Relaxed structures from a DFT study of SiMe2(NMe2)2 adsorbed on amorphous Si3N4 with 4.3 NH2 and 4.3 NH per nm²

They can include metastable forms and reference structures, such as a clean host or a free molecule. Learned potentials proposed many of the starting structures, and made any amorphous part.

A slab (C6H46N48Si32), relaxed in r2SCAN+rVV10 with the first 39 atoms held:
132
Lattice="10.7284 0 0 0.5929 10.8538 0 0 0 30" pbc="T T F"
H 2.188 4.547 5
H 5.754 2.33 5.18
H 10.494 4.261 5.169
H 3.997 7.335 5.398
H 6.981 8.052 5.417
H 3.483 2.948 5.589
H 6.258 10.457 5.727
H 5.228 4.859 5.786
Si 1.007 4.577 5.898
H 1.956 8.568 6.009
H 10.335 1.802 6.179
N 3.734 6.919 6.282
Si 5.192 1.868 6.478
N 3.711 2.662 6.536
N 8.811 6.255 6.483
H 2.967 10.382 6.474
N 5.474 0.144 6.553
H 8.732 0.884 6.606
H 11.187 8.916 6.608
N 0.959 6.191 6.706
Si 7.428 7.49 6.714
N 8.138 0.096 6.828
Si 4.791 5.75 6.882
Si 2.231 7.385 6.867
N 10.335 8.554 7.019
N 1.193 3.546 7.276
Si 10.277 6.88 7.401
N 3.258 10.443 7.433
Si 10.619 2.415 7.501
N 6.178 6.616 7.522
Si 6.697 0.455 7.707
N 6.376 2.136 7.84
Si 2.889 3.427 7.774
Si 9.291 9.658 7.783
Si 8.696 4.95 7.914
N 7.897 8.588 7.904
N 9.094 3.269 7.985
N 3.942 4.813 8.137
N 2.371 7.853 8.543
Si 2.255 0.796 8.613
N 0.534 1.137 8.564
Si 3.484 9.261 8.633
Si 7.497 3.03 8.837
N 9.804 5.959 8.788
N 7.271 4.739 8.886
N 3.073 2.262 8.997
N 4.98 8.639 9.025
Si 6.643 8.911 9.04
Si 6.426 6.199 9.216
N 7.097 10.529 9.34
N 9.639 10.521 9.319
Si 3.915 5.103 9.82
N 3.411 10.561 9.807
Si 10.518 0.269 9.902
Si 1.959 7.072 10.107
N 7.049 7.583 10.086
N 5.012 6.284 10.242
N 2.289 5.35 10.268
N 7.788 2.462 10.46
Si 10.03 5.743 10.452
Si 8.414 10.336 10.511
Si 3.649 2.451 10.62
N 4.63 3.795 10.597
Si 4.709 7.938 10.633
N 0.953 9.681 10.619
N 10.53 4.115 10.838
N 11.102 7.056 10.768
N 4.734 1.269 11.234
N 3.034 7.993 11.152
Si 4.372 10.706 11.249
N 10.478 1.356 11.277
Si 9.431 2.777 11.28
Si 1.467 4.266 11.399
Si 10.619 8.577 11.43
N 8.939 8.862 11.378
Si 6.445 1.773 11.537
H 5.064 4.051 11.474
N 8.702 6.003 11.502
N 2.223 2.696 11.583
Si 7.901 7.496 11.556
N 5.28 9.285 11.599
Si 2.136 9.364 11.839
N 7.375 0.39 11.896
Si 1.269 1.4 12.227
H 8.628 5.326 12.253
N 2.945 10.826 12.319
H 5.481 9.096 12.572
H 7.795 10.66 12.706
N 6.197 2.821 12.87
N 8.999 3.208 12.912
N 0.852 8.815 12.885
N 1.623 4.985 12.957
N 7.01 7.518 13.025
H 6.857 3.534 13.136
H 1.318 5.942 13.059
H 5.298 2.879 13.317
H 8.52 2.47 13.417
H 9.85 3.406 13.431
H 6.931 6.655 13.541
H 0.963 8.136 13.624
H 1.347 4.422 13.75
H 7.127 8.3 13.66
N 0.797 1.841 13.837
H 4.429 7.596 14.148
H 4.528 0.547 14.246
H 10.768 1.277 14.205
H 8.704 0.177 14.38
H 3.983 9.299 14.364
H 1.571 1.779 14.488
H 7.258 1.121 14.76
H 9.38 8.683 14.821
C 4.196 8.369 14.893
C 7.892 0.303 15.107
N 7.72 9.916 15.199
C 4.612 0.571 15.335
H 3.274 8.065 15.408
H 5.069 1.524 15.611
C 8.61 8.824 15.588
H 3.598 0.555 15.744
H 8.055 7.889 15.685
N 5.275 8.545 15.848
H 5.831 6.506 15.989
Si 6.175 9.996 16.04
H 8.344 0.589 16.071
H 9.12 9.023 16.544
C 5.513 7.348 16.624
H 4.601 7.028 17.147
H 6.286 7.511 17.375
C 6.501 10.277 17.863
H 6.426 0.375 18.007
H 7.13 9.502 18.307
H 5.57 10.314 18.433

A slab (C6H46N48Si32), relaxed in r2SCAN+rVV10 with the first 39 atoms held:
132
Lattice="10.7284 0 0 0.5929 10.8538 0 0 0 30" pbc="T T F"
H 2.188 4.547 5
H 5.754 2.33 5.18
H 10.494 4.261 5.169
H 3.997 7.335 5.398
H 6.981 8.052 5.417
H 3.483 2.948 5.589
H 6.258 10.457 5.727
H 5.228 4.859 5.786
Si 1.007 4.577 5.898
H 1.956 8.568 6.009
H 10.335 1.802 6.179
N 3.734 6.919 6.282
Si 5.192 1.868 6.478
N 3.711 2.662 6.536
N 8.811 6.255 6.483
H 2.967 10.382 6.474
N 5.474 0.144 6.553
H 8.732 0.884 6.606
H 11.187 8.916 6.608
N 0.959 6.191 6.706
Si 7.428 7.49 6.714
N 8.138 0.096 6.828
Si 4.791 5.75 6.882
Si 2.231 7.385 6.867
N 10.335 8.554 7.019
N 1.193 3.546 7.276
Si 10.277 6.88 7.401
N 3.258 10.443 7.433
Si 10.619 2.415 7.501
N 6.178 6.616 7.522
Si 6.697 0.455 7.707
N 6.376 2.136 7.84
Si 2.889 3.427 7.774
Si 9.291 9.658 7.783
Si 8.696 4.95 7.914
N 7.897 8.588 7.904
N 9.094 3.269 7.985
N 3.942 4.813 8.137
N 2.371 7.853 8.543
Si 2.255 0.796 8.613
N 0.533 1.135 8.562
Si 3.485 9.261 8.633
Si 7.497 3.03 8.836
N 9.805 5.958 8.787
N 7.271 4.738 8.885
N 3.071 2.262 8.998
N 4.981 8.639 9.028
Si 6.644 8.91 9.041
Si 6.427 6.2 9.214
N 7.098 10.528 9.344
N 9.639 10.513 9.322
Si 3.915 5.104 9.82
N 3.411 10.562 9.809
Si 10.517 0.267 9.901
Si 1.959 7.072 10.107
N 7.056 7.581 10.08
N 5.014 6.285 10.242
N 2.29 5.35 10.272
Si 10.031 5.742 10.45
N 7.788 2.462 10.458
Si 8.414 10.333 10.516
Si 3.648 2.452 10.621
N 4.629 3.796 10.597
Si 4.709 7.938 10.636
N 0.953 9.681 10.619
N 10.531 4.114 10.834
N 11.101 7.057 10.765
N 4.736 1.271 11.232
N 3.035 7.993 11.152
N 10.479 1.356 11.273
Si 9.432 2.777 11.278
Si 4.374 10.708 11.251
Si 1.466 4.265 11.401
Si 10.62 8.575 11.431
N 8.935 8.86 11.398
Si 6.445 1.777 11.536
H 5.066 4.056 11.472
N 8.706 6.002 11.501
N 2.223 2.696 11.587
Si 7.894 7.489 11.557
N 5.281 9.285 11.601
Si 2.139 9.366 11.838
N 7.38 0.396 11.901
Si 1.268 1.397 12.229
H 8.63 5.323 12.252
N 2.948 10.827 12.321
H 5.493 9.098 12.573
H 7.798 10.666 12.707
N 6.202 2.823 12.871
N 8.999 3.207 12.91
N 0.858 8.812 12.882
N 1.608 4.978 12.963
N 6.971 7.474 13.002
H 6.863 3.539 13.13
H 1.279 5.927 13.075
H 5.296 2.904 13.302
H 8.518 2.466 13.409
H 9.848 3.402 13.433
H 6.84 6.588 13.466
H 0.976 8.139 13.625
H 1.343 4.401 13.75
H 7.034 8.228 13.683
N 0.778 1.819 13.837
H 10.716 1.276 14.168
H 9.559 10.26 14.23
H 5.237 10.809 14.209
H 9.587 7.929 14.398
H 1.528 1.708 14.508
H 6.176 0.735 14.611
H 8.973 6.358 14.908
H 4.818 8.513 14.906
C 5.424 0.036 14.976
H 8.421 0.787 15.198
C 9.349 10.601 15.247
C 9.461 7.277 15.261
N 6.601 9.582 15.255
H 10.459 6.997 15.634
C 5.571 8.645 15.692
H 10.294 10.582 15.797
H 4.948 0.479 15.867
H 6.013 7.669 15.899
Si 8.11 9.544 16.155
N 8.686 7.933 16.294
H 5.045 8.988 16.597
H 7.866 6.171 17.125
C 8.429 7.068 17.424
H 6.986 0.444 17.797
H 9.367 6.723 17.881
C 7.823 10.235 17.871
H 7.854 7.584 18.191
H 6.991 9.752 18.388
H 8.709 10.142 18.502

A slab (C6H46N48Si32), relaxed in r2SCAN+rVV10 with the first 39 atoms held:
132
Lattice="10.7284 0 0 0.5929 10.8538 0 0 0 30" pbc="T T F"
H 2.188 4.547 5
H 5.754 2.33 5.18
H 10.494 4.261 5.169
H 3.997 7.335 5.398
H 6.981 8.052 5.417
H 3.483 2.948 5.589
H 6.258 10.457 5.727
H 5.228 4.859 5.786
Si 1.007 4.577 5.898
H 1.956 8.568 6.009
H 10.335 1.802 6.179
N 3.734 6.919 6.282
Si 5.192 1.868 6.478
N 3.711 2.662 6.536
N 8.811 6.255 6.483
H 2.967 10.382 6.474
N 5.474 0.144 6.553
H 8.732 0.884 6.606
H 11.187 8.916 6.608
N 0.959 6.191 6.706
Si 7.428 7.49 6.714
N 8.138 0.096 6.828
Si 4.791 5.75 6.882
Si 2.231 7.385 6.867
N 10.335 8.554 7.019
N 1.193 3.546 7.276
Si 10.277 6.88 7.401
N 3.258 10.443 7.433
Si 10.619 2.415 7.501
N 6.178 6.616 7.522
Si 6.697 0.455 7.707
N 6.376 2.136 7.84
Si 2.889 3.427 7.774
Si 9.291 9.658 7.783
Si 8.696 4.95 7.914
N 7.897 8.588 7.904
N 9.094 3.269 7.985
N 3.942 4.813 8.137
N 2.371 7.853 8.543
Si 2.255 0.796 8.613
N 0.535 1.144 8.568
Si 3.473 9.261 8.639
Si 7.492 3.034 8.843
N 9.798 5.967 8.789
N 7.276 4.75 8.898
N 3.075 2.261 8.995
N 4.974 8.639 8.989
Si 6.622 8.93 9.009
Si 6.406 6.203 9.219
N 7.099 10.533 9.34
N 9.647 10.522 9.303
Si 3.916 5.083 9.822
N 3.398 10.564 9.811
Si 10.52 0.266 9.9
Si 1.999 7.074 10.108
N 6.939 7.64 10.146
N 4.996 6.272 10.229
N 2.299 5.343 10.274
Si 10.056 5.75 10.45
N 7.772 2.468 10.467
Si 8.429 10.296 10.487
Si 3.642 2.436 10.621
N 4.632 3.778 10.609
Si 4.782 7.946 10.631
N 0.957 9.678 10.612
N 10.532 4.112 10.819
N 0.412 7.047 10.757
N 3.075 8.021 11.133
N 4.721 1.244 11.227
N 10.45 1.351 11.28
Si 9.424 2.787 11.273
N 8.962 8.821 11.312
Si 4.331 10.697 11.277
Si 1.467 4.26 11.398
Si 10.636 8.556 11.409
Si 6.427 1.744 11.527
H 5.028 4.049 11.501
N 8.755 6.041 11.521
N 2.21 2.684 11.578
Si 7.892 7.49 11.566
N 5.219 9.28 11.694
Si 2.133 9.355 11.843
N 7.267 0.282 11.857
H 6.18 9.558 11.87
H 8.518 5.272 12.142
Si 1.245 1.399 12.231
N 2.908 10.832 12.326
H 7.617 0.022 12.766
N 6.227 2.751 12.895
N 8.991 3.259 12.887
N 0.842 8.799 12.87
N 1.613 4.969 12.959
N 6.992 7.411 13.011
H 6.788 3.567 13.073
H 1.299 5.921 13.079
H 6.217 7.985 13.307
H 8.441 2.6 13.426
H 5.345 2.743 13.382
H 9.829 3.469 13.421
H 0.934 8.141 13.63
H 1.361 4.392 13.75
N 0.765 1.843 13.836
H 7.406 6.925 13.791
H 3.512 7.39 13.791
H 10.704 1.31 14.183
H 6.38 10.391 14.176
H 4.163 0.163 14.421
H 1.519 1.741 14.506
H 3.249 9.005 14.478
H 5.25 5.967 14.734
C 3.509 7.973 14.72
C 5.673 10.725 14.94
H 5.509 0.757 15.414
H 2.712 7.57 15.369
N 4.807 7.918 15.365
C 5.212 6.561 15.658
H 6.2 6.538 16.117
Si 5.387 9.339 16.155
H 4.51 6.053 16.34
H 7.739 8.502 16.26
H 3.757 1.078 16.895
C 7.011 8.895 16.975
N 4.18 9.879 17.27
H 7.445 9.793 17.423
C 3.373 0.4 17.657
H 2.301 0.606 17.78
H 6.89 8.16 17.775
H 3.781 7.915 17.873
C 3.618 8.939 18.216
H 2.535 9.088 18.32
H 3.861 0.654 18.612
H 4.059 9.035 19.221

A slab (C6H46N48Si32), relaxed in r2SCAN+rVV10 with the first 39 atoms held:
132
Lattice="10.7284 0 0 0.5929 10.8538 0 0 0 30" pbc="T T F"
H 2.188 4.547 5
H 5.754 2.33 5.18
H 10.494 4.261 5.169
H 3.997 7.335 5.398
H 6.981 8.052 5.417
H 3.483 2.948 5.589
H 6.258 10.457 5.727
H 5.228 4.859 5.786
Si 1.007 4.577 5.898
H 1.956 8.568 6.009
H 10.335 1.802 6.179
N 3.734 6.919 6.282
Si 5.192 1.868 6.478
N 3.711 2.662 6.536
N 8.811 6.255 6.483
H 2.967 10.382 6.474
N 5.474 0.144 6.553
H 8.732 0.884 6.606
H 11.187 8.916 6.608
N 0.959 6.191 6.706
Si 7.428 7.49 6.714
N 8.138 0.096 6.828
Si 4.791 5.75 6.882
Si 2.231 7.385 6.867
N 10.335 8.554 7.019
N 1.193 3.546 7.276
Si 10.277 6.88 7.401
N 3.258 10.443 7.433
Si 10.619 2.415 7.501
N 6.178 6.616 7.522
Si 6.697 0.455 7.707
N 6.376 2.136 7.84
Si 2.889 3.427 7.774
Si 9.291 9.658 7.783
Si 8.696 4.95 7.914
N 7.897 8.588 7.904
N 9.094 3.269 7.985
N 3.942 4.813 8.137
N 2.371 7.853 8.543
Si 2.261 0.795 8.616
N 0.539 1.139 8.563
Si 3.484 9.261 8.629
Si 7.496 3.03 8.839
N 9.804 5.958 8.788
N 7.275 4.742 8.894
N 3.077 2.261 8.997
N 4.978 8.626 8.995
Si 6.636 8.919 9.036
Si 6.423 6.201 9.216
N 7.1 10.531 9.34
N 9.643 10.523 9.313
Si 3.916 5.096 9.822
N 3.425 10.558 9.809
Si 10.522 0.27 9.897
Si 1.965 7.067 10.099
N 7.025 7.595 10.101
N 5.011 6.282 10.247
N 2.29 5.344 10.264
N 7.786 2.463 10.461
Si 10.04 5.744 10.452
Si 8.422 10.338 10.506
Si 3.65 2.446 10.622
N 4.629 3.792 10.599
Si 4.706 7.944 10.612
N 0.963 9.684 10.608
N 10.528 4.114 10.839
N 11.111 7.055 10.758
N 3.036 7.994 11.138
N 4.738 1.268 11.239
N 10.475 1.354 11.272
Si 9.432 2.774 11.278
Si 4.377 10.705 11.264
Si 1.47 4.261 11.397
Si 10.636 8.575 11.416
N 8.959 8.861 11.366
Si 6.445 1.774 11.541
H 5.073 4.028 11.479
N 8.733 6.035 11.518
Si 7.908 7.514 11.549
N 2.219 2.69 11.58
N 5.259 9.277 11.591
Si 2.146 9.366 11.831
N 7.379 0.388 11.893
Si 1.265 1.395 12.227
H 8.533 5.304 12.192
N 2.941 10.83 12.317
H 5.794 9.133 12.442
H 7.823 10.658 12.703
N 6.189 2.847 12.848
N 8.997 3.197 12.912
N 0.863 8.809 12.871
N 1.634 4.977 12.954
N 7.016 7.635 13.031
H 1.337 5.936 13.063
H 6.257 6.97 13.139
H 6.898 3.469 13.199
H 8.556 2.436 13.419
H 5.347 2.797 13.396
H 9.839 3.435 13.428
H 0.978 8.116 13.595
N 0.774 1.817 13.836
H 1.369 4.414 13.75
H 7.611 7.556 13.862
H 9.855 6.04 14.098
H 9.626 10.132 14.083
H 10.703 1.286 14.163
H 1.52 1.686 14.51
H 7.602 5.244 14.733
H 7.981 9.85 14.677
C 8.967 10.231 14.956
C 9.918 6.397 15.133
H 8.262 0.448 15.186
H 10.636 7.219 15.17
N 8.621 6.859 15.6
H 0.79 9.833 15.637
H 10.314 5.571 15.747
C 7.673 5.762 15.697
H 6.68 6.132 15.955
H 6.28 8.748 16.093
N 9.485 9.501 16.097
H 7.968 5.01 16.445
C 10.811 9.938 16.473
H 10.216 0.144 16.768
Si 8.617 8.175 16.751
C 6.824 8.616 17.031
H 11.189 9.361 17.316
H 6.303 7.85 17.61
H 6.758 9.552 17.59
H 10.447 7.292 18.202
C 9.433 7.667 18.354
H 8.857 6.859 18.813
H 9.483 8.487 19.075
